Relaxed structures from a DFT study of cyclo[C(CH2CH3)(SiH)CHCHCHCH] adsorbed on Ru/Si-terminated CsCl-type RuSi(110)

They can include metastable forms and reference structures, such as a clean host or a free molecule. Learned potentials proposed many of the starting structures, and made any amorphous part.

A slab (C7H10Ru32Si33), relaxed in rev-vdW-DF2 with the first 32 atoms held:
82
Lattice="10.1525 0 0 -3.3842 9.5719 0 0 0 25" pbc="T T F"
Ru 0.846 1.196 6
Si 3.384 1.196 6
Ru 5.922 1.196 6
Si 8.46 1.196 6
Si 0 3.59 6
Ru 2.538 3.59 6
Si 5.076 3.59 6
Ru 7.614 3.59 6
Ru -0.846 5.982 6
Si 1.692 5.982 6
Ru 4.23 5.982 6
Si 6.768 5.982 6
Si -1.692 8.375 6
Ru 0.846 8.375 6
Si 3.384 8.375 6
Ru 5.922 8.375 6
Si 0 0 8.072
Ru 2.538 0 8.072
Si 5.076 0 8.072
Ru 7.614 0 8.072
Ru -0.846 2.393 8.072
Si 1.692 2.393 8.072
Ru 4.23 2.393 8.072
Si 6.768 2.393 8.072
Si -1.692 4.786 8.072
Ru 0.846 4.786 8.072
Si 3.384 4.786 8.072
Ru 5.922 4.786 8.072
Ru -2.538 7.179 8.072
Si 0 7.179 8.072
Ru 2.538 7.179 8.072
Si 5.076 7.179 8.072
Ru 0.803 1.221 10.135
Ru 5.922 1.2 10.087
Ru 2.501 3.62 10.132
Si 5.055 3.561 10.148
Ru 7.631 3.562 10.117
Ru -0.819 5.979 10.12
Ru 4.243 5.962 10.115
Ru 0.842 8.374 10.088
Ru 5.947 8.371 10.114
Si 3.403 1.185 10.184
Si 8.455 1.181 10.213
Si 0.009 3.583 10.212
Si 1.705 5.993 10.213
Si 6.746 6 10.211
Si -1.672 8.407 10.151
Si 3.381 8.378 10.16
Si -1.662 4.761 12.044
Si 1.749 2.357 12.149
Ru 4.244 2.412 12.12
Ru 2.546 7.22 12.126
Ru -0.855 9.559 12.122
Ru 4.194 9.554 12.126
Ru 5.963 4.785 12.189
Ru 7.62 7.152 12.198
Si 5.059 0.015 12.317
Ru -0.841 2.436 12.314
Si 6.763 2.391 12.258
Ru 0.81 4.767 12.307
Si 3.424 4.832 12.285
Si -0.002 7.186 12.254
Si 5.061 7.192 12.286
Si 6.738 9.523 12.286
Si 7.234 5.666 14.098
C -0.02 2.689 14.41
C 0.854 3.895 14.403
C 8.783 3.126 14.485
C 0.023 5.045 14.476
H 0.336 1.723 14.772
H 1.887 3.859 14.754
C -1.401 4.619 14.838
H 0.404 6.001 14.836
H 7.99 2.479 14.868
H 6.449 6.085 15.312
C -1.533 4.685 16.398
H -1.93 6.836 16.554
H 7.614 4.323 16.669
H -0.814 3.964 16.829
H -0.249 6.382 16.912
C -1.296 6.064 17.015
H -1.529 6.042 18.089

A slab (C7H10Ru32Si33), relaxed in rev-vdW-DF2 with the first 32 atoms held:
82
Lattice="10.1525 0 0 -3.3842 9.5719 0 0 0 25" pbc="T T F"
Ru 0.846 1.196 6
Si 3.384 1.196 6
Ru 5.922 1.196 6
Si 8.46 1.196 6
Si 0 3.59 6
Ru 2.538 3.59 6
Si 5.076 3.59 6
Ru 7.614 3.59 6
Ru -0.846 5.982 6
Si 1.692 5.982 6
Ru 4.23 5.982 6
Si 6.768 5.982 6
Si -1.692 8.375 6
Ru 0.846 8.375 6
Si 3.384 8.375 6
Ru 5.922 8.375 6
Si 0 0 8.072
Ru 2.538 0 8.072
Si 5.076 0 8.072
Ru 7.614 0 8.072
Ru -0.846 2.393 8.072
Si 1.692 2.393 8.072
Ru 4.23 2.393 8.072
Si 6.768 2.393 8.072
Si -1.692 4.786 8.072
Ru 0.846 4.786 8.072
Si 3.384 4.786 8.072
Ru 5.922 4.786 8.072
Ru -2.538 7.179 8.072
Si 0 7.179 8.072
Ru 2.538 7.179 8.072
Si 5.076 7.179 8.072
Ru 0.803 1.221 10.134
Ru 5.922 1.201 10.087
Ru 2.501 3.621 10.134
Si 5.054 3.561 10.149
Ru 7.629 3.563 10.118
Ru -0.817 5.978 10.118
Ru 4.243 5.961 10.115
Si -1.672 8.406 10.149
Ru 0.842 8.374 10.087
Ru 5.947 8.37 10.115
Si 3.402 1.184 10.184
Si 8.454 1.18 10.212
Si 0.008 3.583 10.213
Si 1.705 5.993 10.212
Si 6.745 5.999 10.211
Si 3.381 8.377 10.16
Si -1.66 4.763 12.044
Si 1.747 2.354 12.148
Ru 4.242 2.409 12.121
Ru 2.545 7.219 12.126
Ru -0.858 9.556 12.121
Ru 4.195 9.552 12.126
Ru 5.957 4.786 12.194
Ru -2.527 7.145 12.194
Si 5.058 0.013 12.316
Ru -0.842 2.435 12.31
Si 6.762 2.391 12.258
Ru 0.808 4.768 12.311
Si 3.422 4.831 12.286
Si -0.001 7.185 12.258
Si 5.061 7.19 12.287
Si 6.738 9.521 12.286
Si 7.229 5.656 14.096
C -0.011 2.683 14.401
C 0.85 3.9 14.401
C 8.787 3.103 14.491
C 0.004 5.038 14.491
H 0.358 1.72 14.757
H 1.881 3.872 14.757
C -1.416 4.59 14.844
H 8.005 2.441 14.87
H 0.368 5.996 14.871
H 6.512 6.162 15.318
C -1.601 4.72 16.397
H 7.539 4.355 16.642
H -1.601 5.796 16.643
H -0.579 2.915 17.111
H 0.443 4.37 17.114
C -0.579 4.001 17.28
H -0.825 4.172 18.338
